Relaxed structures: amorphous Co51Fe21Si16B12

A learned potential made each cell by melting and quenching, and DFT then relaxed it at 0 K.

A cell of the glass, with its volume free (B12Co50Fe21Si16), relaxed in r2SCAN:
99
Lattice="10.125 0 0 0 10.125 0 0 0 10.125" pbc="T T T"
Fe 2.262 4.892 0.01
Co 8.154 6.117 0.112
Fe 8.284 8.78 0.208
Co 4.159 0.265 0.295
Co 6.647 0.573 0.262
Co 8.75 1.535 0.309
Co 0.645 3.185 0.441
Co 1.693 7.543 0.354
Co 5.752 8.279 0.417
Co 3.876 6.604 0.685
Co 4.589 4.141 0.839
Co 0.19 9.885 0.764
B 6.595 2.743 0.909
B 6.834 4.571 0.883
Co 0.165 5.608 1.146
B 3.444 8.565 1.076
Co 1.926 1.187 1.466
Co 8.555 3.682 1.503
B 1.887 9.266 1.56
Co 6.007 6.111 1.704
Fe 9.798 7.819 1.897
Co 4.778 2.001 1.998
Si 2.47 3.371 2.017
Si 5.671 9.98 2.16
Fe 7.264 8.009 2.298
Co 7.318 1.572 2.404
B 4.189 5.612 2.443
Si 8.647 9.889 2.432
Fe 9.927 1.836 2.52
Co 2.249 5.546 2.47
Co 6.309 3.881 2.68
Fe 4.732 7.84 2.715
Fe 8.197 5.73 2.758
Co 2.271 7.784 2.839
Co 3.426 10.011 2.808
Co 0.286 4.108 3.006
Fe 0.794 9.787 3.448
B 5.481 5.492 3.558
Si 0.38 6.383 3.602
Co 1.873 2.106 3.785
Si 8.26 3.268 3.84
Co 4.008 3.912 3.778
Si 4.027 1.626 4.343
Fe 8.862 8.189 4.32
Fe 6.583 9.619 4.332
Co 6.236 2.099 4.371
Co 3.829 6.399 4.407
Co 8.648 0.813 4.542
Fe 6.363 7.155 4.476
Si 4.077 8.771 4.764
Fe 1.669 4.714 4.87
Fe 8.907 5.305 5.011
Si 1.67 8.059 5.014
B 0.608 1.023 5.101
Fe 6.461 4.66 5.147
Co 2.431 0.229 5.226
Co 0.022 2.902 5.153
Co 5.113 0.383 5.996
B 7.013 1.202 5.963
Si 3.871 4.705 5.988
Co 2.597 2.764 6.11
Co 7.903 3.08 6.222
Fe 0.039 9.266 6.193
Co 5.156 2.725 6.346
Co 0.224 6.707 6.299
Si 7.774 7.113 6.3
Co 3.098 7.101 6.528
Co 5.411 8.22 6.535
Co 7.639 9.52 6.637
Si 9.213 1.28 6.656
Si 10.032 4.386 6.856
Co 5.501 5.991 6.986
Co 3.186 9.374 7.121
Co 1.989 5.177 7.274
Fe 1.356 1.054 7.378
Si 6.319 3.953 7.718
Co 8.135 5.383 7.747
Si 3.754 1.424 7.789
Fe 7.308 1.549 8.148
Co 9.064 7.844 8.135
Co 1.365 8.017 8.077
Co 3.952 3.906 8.206
Si 1.641 3.245 8.321
Co 9.571 2.705 8.417
Co 5.519 9.963 8.352
Fe 6.701 7.712 8.484
Co 9.538 0.062 8.566
Si 3.586 6.124 8.563
B 7.551 9.655 8.696
Co 0.239 5.789 8.836
Fe 3.965 8.31 9.005
Co 5.339 2.266 9.371
Fe 5.808 5.657 9.425
Co 2.086 9.923 9.426
Co 7.534 3.591 9.462
B 0.705 1.394 9.592
B 9.288 4.379 9.822
B 9.865 7.412 9.938
Fe 3.042 2.384 10.014

A cell of the glass, with its volume free (B12Co52Fe21Si16), relaxed in r2SCAN:
101
Lattice="10.2069 0 0 0 10.2069 0 0 0 10.2069" pbc="T T T"
Co 6.364 9.681 0.049
Si 5.333 7.658 0.081
Fe 4.333 1.26 0.217
Fe 6.733 1.879 0.188
B 0.356 5.77 0.261
Co 3.009 3.478 0.764
Fe 7.493 7.511 0.944
B 2.962 5.566 0.982
Co 3.998 9.294 1.033
Si 5.258 3.547 1.139
Co 1.798 7.265 1.084
Co 0.505 9.356 1.071
Fe 9.631 7.111 1.504
Co 2.392 0.988 1.743
Si 8.631 2.041 1.817
Co 8.811 4.734 1.763
Co 1.24 5.002 1.847
Co 6.31 5.68 1.81
Fe 3.971 7.085 1.978
Co 0.586 2.664 2.105
Co 8.385 9.612 2.064
Fe 6.241 0.585 2.16
Co 5.896 8.422 2.471
Si 2.287 8.972 2.548
B 2.491 3.163 2.629
Co 6.867 3.104 2.727
Co 4.331 2.276 2.75
Co 3.653 4.847 2.763
Co 0.25 0.385 3.094
Co 0.227 8.151 3.278
Fe 4.128 0.034 3.413
Co 7.842 7.306 3.5
Si 9.84 5.857 3.578
Fe 2.024 6.695 3.653
Si 5.311 6.261 3.785
Co 8.117 1.207 3.934
B 5.996 1.612 3.931
Co 2.093 1.765 4.004
Co 9.068 3.643 4.047
Fe 1.373 4.16 4.039
B 0.114 2.116 4.194
Co 7.223 5.073 4.159
B 3.301 3.382 4.295
Co 5.183 3.938 4.37
Co 4.037 8.031 4.404
Si 8.85 9.316 4.354
Fe 6.322 9.454 4.57
Co 1.999 9.407 4.729
Co 4.444 1.699 5.198
Fe 3.419 5.642 5.317
Co 6.881 2.668 5.403
B 8.999 2.18 5.522
Co 8.804 6.073 5.606
B 2.269 7.579 5.627
Co 10.173 0.501 5.718
Si 0.853 5.55 5.749
Co 0.275 8.023 5.716
Co 6.169 7.005 5.756
Si 2.29 1.076 6.039
Co 0.727 3 5.995
Co 4.26 9.796 6.093
Co 8.031 8.337 6.195
Fe 7.725 0.59 6.399
Co 3.472 3.477 6.444
Si 8.426 4.019 6.377
Fe 5.69 4.73 6.565
B 5.266 2.559 6.833
Co 3.947 7.607 6.816
Co 6.13 9.062 7.301
Fe 1.988 9.166 7.306
Co 1.731 6.728 7.401
Co 9.308 2.216 7.591
Si 9.438 7.078 7.557
Co 10.181 4.883 7.738
Si 3.572 5.392 7.837
Co 7.552 5.575 7.776
Co 6.943 2.905 7.948
Co 9.799 9.441 7.871
Co 1.111 1.241 7.967
Fe 3.489 1.338 7.961
Si 1.796 3.484 8.024
Fe 5.525 6.675 8.133
Si 5.741 0.962 8.34
B 8.603 4.033 8.627
Co 7.929 0.529 8.729
Co 7.569 7.906 8.692
Co 4.306 9.341 8.709
Fe 4.695 3.306 8.884
Co 3.166 7.432 9.309
Fe 0.616 7.647 9.341
B 8.422 2.481 9.412
Co 1.961 5.238 9.499
Co 8.841 5.958 9.677
B 6.756 6.15 9.733
Co 2.119 9.763 9.672
Si 1.876 1.884 9.953
Fe 10.12 3.687 10.107
Co 4.618 5.408 10.11
Si 8.846 9.11 10.073
Fe 9.83 1.116 10.192
Fe 7.207 4.202 10.188

A cell of the glass, with its volume free (B12Co50Fe21Si16), relaxed in r2SCAN:
99
Lattice="10.1354 0 0 0 10.1354 0 0 0 10.1354" pbc="T T T"
B 9.96 6.685 0.062
Co 5.997 7.187 0.084
Si 7.056 1.372 0.236
Co 9.681 4.623 0.428
Si 4.181 8.53 0.501
B 2.928 4.217 0.577
Co 1.954 7.891 0.743
Si 7.717 3.742 0.803
Fe 9.518 8.585 0.778
Co 3.849 5.946 0.869
Co 3.036 0.473 0.957
B 4.84 1.702 0.995
Fe 1.358 2.928 0.983
Fe 8.169 6.455 1.177
Co 0.447 0.791 1.45
Co 5.986 5.013 1.5
Fe 5.764 9.953 1.55
Co 8.215 0.329 1.945
Fe 4.225 3.476 1.999
Co 6.43 2.489 2.141
B 0.283 4.346 2.239
Fe 0.254 6.585 2.226
Fe 9.076 2.635 2.339
Co 2.167 4.857 2.401
Co 5.096 7.351 2.36
Co 7.359 8.257 2.414
Co 1.147 8.907 2.624
B 6.75 6.276 2.742
Si 2.752 6.991 2.803
Co 3.516 9.151 2.77
B 9.261 8.749 2.892
Co 4.577 1.181 3.087
Si 2.183 0.924 3.179
Co 1.013 2.799 3.489
Fe 7.362 4.3 3.668
Co 4.485 5.399 3.713
Co 9.884 0.44 3.804
Si 5.705 9.227 3.789
Si 8.483 6.604 3.915
Co 7.459 1.459 3.993
Co 10.076 4.979 4.093
Si 2.925 3.746 4.173
Fe 5.272 3.027 4.358
Co 6.241 6.994 4.497
Co 0.078 7.936 4.586
B 3.977 10.075 4.641
Fe 7.994 9.124 4.721
Si 9.256 2.817 4.826
Co 3.877 7.831 4.778
Co 2.05 9.492 4.893
Fe 2.249 6.005 4.963
Co 3.227 1.754 5.23
Co 5.747 0.812 5.496
B 0.174 9.745 5.545
Si 6.022 5.035 5.556
Co 0.849 1.538 5.681
Co 1.228 3.89 5.905
Fe 7.098 2.863 6.045
Fe 8.61 4.813 6.147
Co 5.802 8.585 6.128
Fe 8.689 0.743 6.233
Co 3.865 4.144 6.218
Co 7.988 7.09 6.191
Co 0.323 6.354 6.369
Co 4.415 6.435 6.617
Co 2.375 7.889 6.776
Fe 3.776 9.951 6.778
Si 9.611 8.42 6.972
Fe 4.835 2.191 7.424
Si 2.41 2.524 7.373
Si 2.109 5.48 7.431
Fe 1.216 10.023 7.36
B 5.811 0.18 7.457
Co 7.513 9.223 7.464
Si 9.96 1.979 7.739
Co 5.959 4.359 7.675
Si 6.436 6.734 7.81
Co 7.25 1.519 8.099
Co 8.397 3.593 8.33
Fe 5.071 8.54 8.339
Si 9.722 5.529 8.353
B 3.199 0.958 8.48
Co 0.996 3.686 8.74
Co 3.689 4.48 8.736
Co 0.823 7.731 8.702
Fe 3.465 6.925 8.861
Co 8.446 7.436 8.888
Co 9.388 9.999 8.887
Co 2.787 9.246 8.994
Co 5 0.593 9.333
Co 1.391 1.243 9.329
Co 7.338 5.307 9.375
B 5.318 5.312 9.606
Co 3.413 2.487 9.804
Co 5.745 3.191 9.812
Fe 7.157 9.191 9.854
Co 9.286 2.086 10.027
Fe 1.647 5.652 10.001
B 1.047 9.531 9.998

A cell of the glass, with its volume free (B12Co52Fe21Si16), relaxed in r2SCAN:
101
Lattice="10.1896 0 0 0 10.1896 0 0 0 10.1896" pbc="T T T"
Si 4.537 2.232 0.057
Fe 8.799 3.371 0.106
Co 0.714 1.702 0.159
Fe 6.866 1.919 0.21
Co 3.043 8.57 0.16
Si 0.882 4.123 0.424
Co 5.246 0.018 0.471
Fe 7.477 8.95 0.474
Si 1.214 7.027 0.712
Co 2.814 0.945 0.817
Si 5.032 7.891 0.801
Co 9.544 5.691 0.97
B 9.466 8.028 1.032
Co 2.97 5.613 1.067
Co 8.917 1.14 1.313
Si 7.187 4.84 1.368
Co 1.068 9.322 1.37
Co 5.047 3.795 1.589
Co 5.424 6.23 2.138
Fe 2.525 3.029 2.153
Co 9.898 3.168 2.189
Fe 7.778 7.183 2.178
Si 3.493 9.582 2.248
Si 6.991 0.368 2.27
Fe 4.835 1.426 2.378
Co 7.177 2.778 2.611
Si 0.805 1.144 2.659
Fe 1.219 5.141 2.694
Fe 2.662 7.372 2.718
Co 5.657 8.816 2.732
Fe 9.205 9.387 2.685
Co 0.097 7.291 2.901
Si 3.797 4.981 3.143
Co 8.828 5.041 3.15
B 6.453 7.214 3.743
Fe 8.673 1.337 3.898
Fe 6.527 4.887 3.918
Fe 1.543 9.301 3.851
Co 2.729 1.518 4.015
Fe 4.744 2.954 4.185
B 8.416 3.361 4.178
Fe 4.432 6.859 4.31
Co 7.506 9.124 4.314
Co 0.306 3.195 4.425
Fe 5.955 0.726 4.463
Co 3.969 9.464 4.496
Fe 8.461 6.903 4.632
Co 2.407 4.13 4.729
Co 0.363 5.661 4.755
B 1.07 7.488 4.784
B 5.653 8.437 4.77
B 2.767 7.92 4.964
Co 0.408 0.803 5.097
Co 9.733 8.833 5.194
Co 6.914 2.775 5.326
Co 8.548 4.748 5.681
Co 4.596 4.798 5.705
Co 6.344 6.534 5.718
Si 2.412 0.127 5.983
Co 2.385 6.163 6.031
B 3.631 3.118 6.127
Fe 8.195 0.465 6.228
Co 4.253 1.286 6.278
Co 1.803 2.349 6.356
Co 9.433 2.461 6.443
Co 4.163 7.833 6.521
Fe 5.78 9.486 6.533
B 6.279 1.305 6.557
Co 0.671 4.446 6.619
Co 7.827 8.273 6.608
Co 1.57 8.377 6.598
Si 6.56 4.377 6.911
Co 9.901 6.678 6.933
B 6.133 7.539 7.425
Fe 2.854 4.48 7.643
Si 9.577 8.975 7.644
Co 0.815 0.512 7.825
Co 7.636 6.142 7.805
Co 7.242 2.355 7.883
Co 4.79 3.126 7.93
Co 5.023 5.926 7.883
Fe 8.942 4.226 8.051
Fe 3.21 9.573 8.131
Si 5.235 0.804 8.406
Si 2.993 7.041 8.371
Co 2.872 1.682 8.527
Co 0.807 3.043 8.48
Co 7.335 10.068 8.49
Si 9.095 1.535 8.748
B 7.322 8.068 8.664
Co 5.233 8.515 8.824
Co 1.082 5.705 8.889
Co 1.104 8.265 8.942
Co 6.598 4.2 9.34
Co 9.065 7.296 9.376
B 1.681 10.141 9.62
B 8.219 5.394 9.688
Co 9.614 9.76 9.847
Co 2.92 3.667 9.922
Si 4.734 5.267 9.979
Co 6.631 6.641 9.985
